Relaxed surfaces of Cu13Ag7 (P1)

Miller indices refer to the conventional cell with roughly a = 5.5 Å, b = 5.9 Å, c = 9.4 Å, alpha = 96.1°, beta = 105.9°, gamma = 103.2°. A slab's termination, or an adsorbate's site, needn't be the most stable one. Unless it was free, the lattice is the bulk crystal's, which may come from another functional.

A (001) slab (14 Ag and 26 Cu atoms), relaxed in r2SCAN with the first 20 atoms held:
40
Lattice="5.4392 0 0 -1.3524 5.6355 0 0 0 31.078" pbc="T T F"
Cu 2.7 5.624 11.578
Cu 0.162 5.601 11.663
Cu 0.148 2.028 12.434
Cu 2.728 2.065 12.431
Cu 1.441 4.092 13.213
Cu 4.174 4.138 13.288
Cu 1.464 0.549 14.094
Ag 4.118 0.562 14.11
Cu 2.823 2.718 14.92
Ag 0.082 2.678 15.009
Ag 1.513 4.739 16.069
Ag 4.206 4.862 16.077
Ag 1.579 1.455 16.905
Cu 4.262 1.422 17.031
Cu 0.058 3.428 17.935
Cu 3.02 3.41 17.947
Ag 1.578 5.449 18.759
Cu -1.207 5.519 18.77
Ag 1.521 2.04 19.645
Cu 4.269 1.991 19.616
Ag 0.076 0.516 7.243
Ag 2.781 0.788 7.319
Ag 4.219 3.106 7.885
Cu 1.502 2.929 8.277
Cu 0.222 4.928 9.115
Cu 2.688 4.937 9.088
Ag 0.088 1.357 9.87
Cu 2.766 1.414 9.939
Cu 1.451 3.521 10.78
Ag 4.144 3.561 10.767
Cu 0.103 4.107 20.485
Cu 2.982 4.074 20.485
Cu 0.125 0.505 21.25
Cu 2.927 0.496 21.332
Cu 4.249 2.611 22.042
Cu 1.587 2.67 22.137
Cu 2.929 4.694 22.884
Ag 0.161 4.599 23.141
Cu 0.177 1.217 23.543
Ag 2.944 1.249 23.86

A (001) slab (28 Ag and 52 Cu atoms), relaxed in r2SCAN with the first 44 atoms held:
80
Lattice="5.4392 0 0 -2.7048 11.2709 0 0 0 32.1454" pbc="T T F"
Cu 2.7 5.624 11.578
Cu 1.348 11.259 11.578
Cu 0.162 5.601 11.663
Cu -1.191 11.237 11.663
Cu 0.148 2.028 12.434
Cu 2.728 2.065 12.431
Cu -1.204 7.664 12.434
Cu 1.376 7.7 12.431
Cu 1.441 4.092 13.213
Cu 0.088 9.727 13.213
Cu 4.174 4.138 13.288
Cu 2.822 9.773 13.288
Cu 1.464 0.549 14.094
Ag 4.118 0.562 14.11
Cu 0.112 6.184 14.094
Ag 2.766 6.197 14.11
Cu 2.823 2.718 14.92
Cu 1.471 8.354 14.92
Ag 0.082 2.678 15.009
Ag -1.27 8.313 15.009
Ag 1.513 4.739 16.069
Ag 4.206 4.862 16.077
Ag 0.161 10.374 16.069
Ag 2.854 10.498 16.077
Ag 1.579 1.455 16.905
Ag 0.226 7.09 16.905
Cu 4.262 1.422 17.031
Cu 2.91 7.058 17.031
Cu 0.058 3.428 17.935
Cu 3.02 3.41 17.947
Cu 1.668 9.046 17.947
Cu -1.294 9.064 17.935
Ag 1.578 5.449 18.759
Cu -1.207 5.519 18.77
Ag 0.226 11.085 18.759
Cu -2.559 11.155 18.77
Ag 1.521 2.04 19.645
Cu 4.269 1.991 19.616
Cu 2.917 7.626 19.616
Ag 0.168 7.676 19.645
Cu 0.077 4.097 20.447
Cu -1.276 9.732 20.447
Cu 2.978 4.074 20.532
Cu 1.625 9.709 20.532
Ag 0.057 0.49 7.251
Ag 2.758 0.757 7.317
Ag 4.211 3.032 7.991
Ag 2.799 8.676 8.015
Cu 1.505 2.92 8.311
Cu 0.143 8.606 8.376
Cu 0.243 4.943 9.107
Cu 2.677 4.96 9.077
Cu -1.151 10.562 9.129
Cu 1.33 10.594 9.121
Ag -1.259 6.938 9.779
Ag 0.098 1.349 9.893
Cu 2.77 1.404 9.948
Cu 1.419 7.022 9.879
Cu 1.455 3.523 10.776
Ag 4.145 3.576 10.764
Cu 0.094 9.134 10.8
Ag 2.796 9.165 10.782
Cu -1.246 6.164 21.24
Cu 0.129 0.504 21.295
Cu 2.924 0.472 21.338
Cu 1.62 6.16 21.302
Cu 2.884 8.22 22.032
Cu 4.256 2.586 22.082
Cu 0.237 8.265 22.132
Cu 1.58 2.632 22.158
Cu 1.579 10.262 22.907
Cu 2.931 4.748 22.956
Ag 0.18 4.787 22.988
Ag -1.219 10.151 23.131
Cu -1.198 6.918 23.587
Cu 0.184 1.164 23.657
Ag 2.952 1.028 23.918
Ag 1.604 6.954 23.926
Ag 1.565 3.253 24.783
Ag 4.278 3.259 24.79

A (1-10) slab (21 Ag and 39 Cu atoms), relaxed in r2SCAN with the first 20 atoms held:
60
Lattice="6.9613 0 0 -2.7766 8.9534 0 0 0 25.4616" pbc="T T F"
Cu -0.326 1.418 11.599
Ag 2.221 2.583 11.62
Ag 4.881 3.421 11.607
Cu 2.768 5.301 11.627
Ag -1.64 6.189 11.596
Cu 3.273 7.864 11.562
Cu -1.161 8.72 11.633
Cu 4.08 0.577 11.657
Cu 0.861 7.069 11.703
Cu 0.349 4.451 11.769
Cu 1.818 4.165 13.743
Cu 2.37 6.705 13.714
Ag 5.649 0.299 13.78
Ag 1.224 1.204 13.798
Cu -0.531 3.246 13.796
Cu -0.067 5.851 13.825
Cu 0.39 8.341 13.819
Ag 3.733 2.261 13.892
Ag 4.346 4.976 13.9
Cu -2.039 7.547 13.876
Ag 5.943 3.104 7.111
Ag 1.682 3.953 7.125
Ag 2.177 6.75 7.163
Cu 3.466 2.049 7.338
Cu 5.498 0.338 7.401
Cu 0.954 1.157 7.377
Cu 4.164 5.032 7.424
Cu -0.42 5.89 7.391
Cu 0.182 8.443 7.39
Cu -2.253 7.612 7.462
Ag 5.041 1.822 9.45
Cu 3.237 3.819 9.391
Cu -1.355 4.719 9.383
Cu -0.764 7.303 9.439
Ag 2.497 0.916 9.48
Ag 0.567 2.871 9.467
Ag 1.202 5.556 9.513
Cu 3.727 6.429 9.473
Cu 1.771 8.13 9.514
Cu -2.758 8.934 9.507
Ag 1.506 5.578 15.919
Cu -0.526 7.293 15.917
Cu 0.322 0.011 16.019
Cu 2.831 0.847 16.025
Ag 5.374 1.939 16.046
Ag 1.033 2.826 15.978
Cu -1.029 4.68 15.968
Cu 4.002 6.495 15.969
Cu 1.974 8.17 15.976
Cu 3.504 3.827 16.077
Cu -1.491 6.098 17.943
Cu 2.621 2.63 18.041
Cu 3.094 5.283 18.036
Cu 1.083 7.012 18.027
Cu 3.488 7.781 17.983
Cu 4.949 3.603 18.076
Ag -0.951 8.656 18.224
Ag 4.386 0.689 18.316
Ag 0.541 4.429 18.319
Ag -0.003 1.69 18.365

A (011) slab (21 Ag and 39 Cu atoms), relaxed in r2SCAN with the first 20 atoms held:
60
Lattice="5.4392 0 0 1.271 11.4002 0 0 0 25.693" pbc="T T F"
Cu 2.735 4.167 11.584
Ag 5.389 4.163 11.605
Ag 4.137 1.723 11.7
Cu 1.419 6.389 11.692
Cu 4 6.414 11.718
Ag 1.391 1.795 11.801
Cu 2.724 8.637 11.791
Ag 5.415 8.646 11.848
Cu 1.476 10.827 11.847
Cu 3.953 10.848 11.853
Ag 1.353 4.793 13.815
Cu 4.095 4.888 13.791
Cu 2.712 7.079 13.787
Ag 4.202 0.076 13.944
Cu 5.445 7.049 13.87
Cu 1.416 0.112 14.005
Cu 1.433 9.233 13.987
Cu 3.971 9.314 13.951
Cu 5.533 2.431 14.109
Ag 2.85 2.55 14.055
Ag 1.341 0.633 7.114
Ag 1.306 9.547 7.226
Ag 1.342 5.078 7.346
Cu 4.134 0.621 7.387
Cu 2.799 2.869 7.442
Ag 4.021 9.604 7.386
Cu 5.36 2.84 7.519
Cu 4.068 5.046 7.548
Cu 2.821 7.227 7.528
Cu 5.302 7.249 7.544
Cu 5.474 1.278 9.45
Ag 2.664 1.202 9.453
Cu 1.362 3.521 9.489
Cu 4.047 3.497 9.492
Cu 2.757 5.678 9.605
Cu 5.367 5.745 9.569
Ag 1.386 7.944 9.56
Cu 4.04 7.948 9.636
Cu 2.716 10.254 9.724
Ag 5.469 10.372 9.652
Cu 1.376 7.726 15.991
Ag 4.07 7.731 16.026
Cu 0.1 0.802 16.124
Ag 2.769 5.284 16.102
Ag 5.477 5.352 16.141
Cu 5.506 9.932 16.095
Cu 2.645 9.958 16.062
Ag 2.788 0.795 16.181
Cu 1.348 3.011 16.224
Cu 4.258 3.003 16.221
Cu 2.676 8.448 18.118
Cu 1.393 10.662 18.094
Cu 1.335 1.438 18.242
Cu 4.262 1.398 18.229
Cu 3.997 10.619 18.164
Cu 5.506 3.674 18.262
Cu 4.106 6.087 18.293
Ag 2.826 3.632 18.425
Ag 5.422 8.436 18.371
Ag 1.418 6.082 18.482

A (21-2) slab (35 Ag and 65 Cu atoms), relaxed in r2SCAN with the first 20 atoms held:
100
Lattice="9.4297 0 0 4.2575 13.2375 0 0 0 23.3465" pbc="T T F"
Cu 5.746 1.213 11.556
Cu 0.866 1.364 11.625
Ag 3.123 2.71 11.593
Ag 7.965 5.343 11.637
Cu 3.02 5.406 11.609
Ag 5.53 6.692 11.59
Cu 2.927 8.035 11.599
Cu 5.168 9.334 11.648
Cu 12.335 10.56 11.578
Cu 10.073 11.869 11.624
Ag 5.143 11.975 11.562
Ag 7.638 13.196 11.639
Cu 12.264 13.165 11.569
Ag 8.016 2.564 11.659
Cu 10.256 4.042 11.669
Cu 10.273 6.633 11.688
Cu 7.962 7.968 11.738
Cu 10.135 9.246 11.658
Cu 7.793 10.479 11.723
Ag 5.552 3.891 11.791
Ag 3.809 3.934 7.034
Ag 3.62 9.183 7.095
Ag 6.102 10.374 7.123
Ag 5.707 13.206 7.09
Ag 6.342 2.624 7.265
Cu 8.462 11.661 7.295
Ag 10.7 13.057 7.267
Ag 3.904 1.147 7.356
Cu 1.396 2.633 7.37
Cu 6.41 5.235 7.374
Cu 10.808 5.33 7.379
Cu 3.622 6.533 7.363
Cu 8.569 6.502 7.395
Cu 6.257 7.695 7.397
Cu 10.81 7.83 7.417
Cu 8.51 9.077 7.358
Cu 10.738 10.404 7.411
Cu 8.669 1.341 7.481
Cu 8.673 3.947 7.473
Cu 12.973 11.814 7.488
Ag 6.782 11.959 9.322
Cu 2.262 1.326 9.449
Ag 2.288 3.968 9.392
Ag 4.747 5.149 9.393
Cu 7.083 6.459 9.404
Ag 4.463 7.937 9.397
Cu 4.369 10.599 9.448
Cu 0.02 0.045 9.45
Cu 7.177 1.249 9.49
Cu 4.848 2.459 9.52
Cu 9.439 2.595 9.488
Cu 7.147 3.867 9.464
Cu 9.392 5.19 9.476
Cu 2.218 6.6 9.507
Ag 9.342 7.817 9.547
Cu 11.61 9.274 9.497
Ag 9.259 10.586 9.523
Cu 11.578 11.877 9.539
Cu 9.246 13.209 9.501
Ag 6.857 9.164 9.598
Cu 11.002 5.33 13.732
Ag 3.869 6.709 13.738
Cu 10.928 7.94 13.739
Cu 3.772 9.353 13.727
Ag 6.595 0.122 13.767
Cu 1.692 0.18 13.792
Cu 8.917 1.367 13.782
Cu 1.605 2.765 13.762
Cu 8.789 4.017 13.817
Cu 3.926 4.104 13.83
Cu 8.752 6.639 13.818
Cu 8.65 9.235 13.792
Ag 10.906 10.583 13.784
Ag 6.065 10.673 13.772
Cu 13.155 12.013 13.767
Ag 4.137 1.492 13.851
Cu 6.566 2.742 13.919
Cu 6.439 5.252 13.938
Ag 6.354 7.96 13.86
Ag 8.452 11.92 13.927
Cu 2.428 4.086 15.749
Cu 0.168 0.063 15.794
Cu 9.552 2.665 15.785
Cu 2.377 6.788 15.828
Cu 4.465 10.765 15.833
Cu 7.407 1.376 15.896
Cu 7.343 3.95 15.884
Cu 4.583 8.216 15.854
Cu 11.825 9.378 15.867
Cu 11.684 12.015 15.912
Cu 6.725 12.13 15.899
Cu 5.111 0.03 16.005
Ag 9.597 5.316 16.042
Ag 9.525 8.133 16.044
Cu 9.475 10.754 16.009
Ag 2.467 1.462 16.084
Ag 4.698 5.452 16.074
Ag 5.02 2.716 16.153
Ag 7.14 6.664 16.172
Ag 7.02 9.531 16.153

A (01-4) slab (35 Ag and 65 Cu atoms), relaxed in r2SCAN with the first 20 atoms held:
100
Lattice="5.4392 0 0 2.5937 22.8093 0 0 0 23.494" pbc="T T F"
Cu 2.658 8.968 11.645
Ag 5.443 9.037 11.627
Cu 1.446 11.231 11.582
Cu 3.923 11.22 11.601
Ag 6.73 15.93 11.638
Cu 4.124 2.223 11.743
Cu 2.589 4.435 11.738
Cu 5.49 4.423 11.651
Ag 4.033 6.641 11.677
Cu 1.342 6.698 11.684
Cu 2.688 13.419 11.653
Ag 3.984 15.813 11.679
Cu 5.416 0.019 11.827
Cu 1.265 2.19 11.759
Ag 5.444 13.438 11.782
Ag 5.299 18.24 11.813
Ag 3.896 20.539 11.819
Cu 6.681 20.558 11.829
Cu 5.304 22.757 11.775
Cu 2.601 18.238 11.912
Ag 6.715 16.982 7.199
Ag 2.673 19.424 7.161
Ag 5.48 1.035 7.271
Ag 1.374 3.486 7.252
Ag 4.078 3.481 7.304
Ag 5.468 5.897 7.348
Ag 4.002 8.206 7.329
Cu 4.095 21.677 7.335
Cu 6.591 21.656 7.312
Cu 6.799 12.609 7.394
Cu 2.787 14.799 7.387
Cu 5.277 14.756 7.416
Cu 4.036 17.081 7.41
Cu 5.323 19.383 7.432
Cu 2.694 1.057 7.487
Cu 1.35 8.204 7.548
Cu 5.467 10.379 7.453
Cu 2.638 10.462 7.518
Cu 3.98 12.593 7.455
Cu 2.696 5.874 7.637
Cu 2.766 16.422 9.401
Cu 5.286 16.411 9.406
Cu 5.442 7.43 9.528
Cu 1.409 9.642 9.514
Cu 3.954 9.628 9.529
Ag 5.381 11.844 9.52
Cu 2.693 11.91 9.52
Cu 4.011 14.167 9.507
Ag 6.787 14.226 9.464
Cu 4.008 18.612 9.491
Ag 2.633 21.077 9.462
Ag 4.111 0.635 9.632
Ag 2.664 2.938 9.631
Cu 5.448 2.954 9.637
Cu 1.316 5.232 9.637
Cu 4.105 5.16 9.566
Cu 2.64 7.416 9.577
Ag 6.781 18.608 9.564
Ag 5.338 21.028 9.553
Cu 1.358 0.625 9.688
Cu 5.436 1.478 13.836
Cu 1.307 3.781 13.814
Ag 4.079 3.849 13.824
Cu 2.574 6.014 13.804
Cu 5.524 6.051 13.81
Cu 1.334 8.215 13.83
Cu 6.706 22.009 13.835
Ag 2.687 1.454 13.863
Ag 4.021 8.245 13.925
Ag 2.616 10.617 13.882
Ag 5.39 10.687 13.868
Cu 2.531 19.774 13.937
Cu 3.879 22.032 13.916
Ag 3.958 13.016 13.968
Cu 6.704 13.018 14.039
Ag 2.562 15.316 13.959
Cu 5.331 15.339 13.973
Cu 3.946 17.581 13.983
Cu 6.661 17.598 13.971
Cu 5.338 19.825 13.963
Cu 1.224 0.749 15.933
Cu 4.216 0.764 15.894
Cu 5.484 2.959 15.88
Cu 5.354 16.811 15.943
Cu 6.668 19.052 15.948
Cu 2.554 21.343 15.89
Cu 5.471 7.831 15.986
Cu 6.608 14.6 16.039
Cu 2.514 16.827 16.027
Ag 1.336 5.384 16.077
Ag 4.089 5.478 16.087
Cu 4.009 10.233 16.112
Cu 2.595 12.478 16.106
Cu 5.326 12.465 16.104
Cu 4.006 14.674 16.072
Ag 5.333 21.424 16.101
Ag 2.732 2.958 16.222
Ag 3.915 19.047 16.167
Ag 2.687 7.873 16.283
Ag 1.237 10.208 16.349
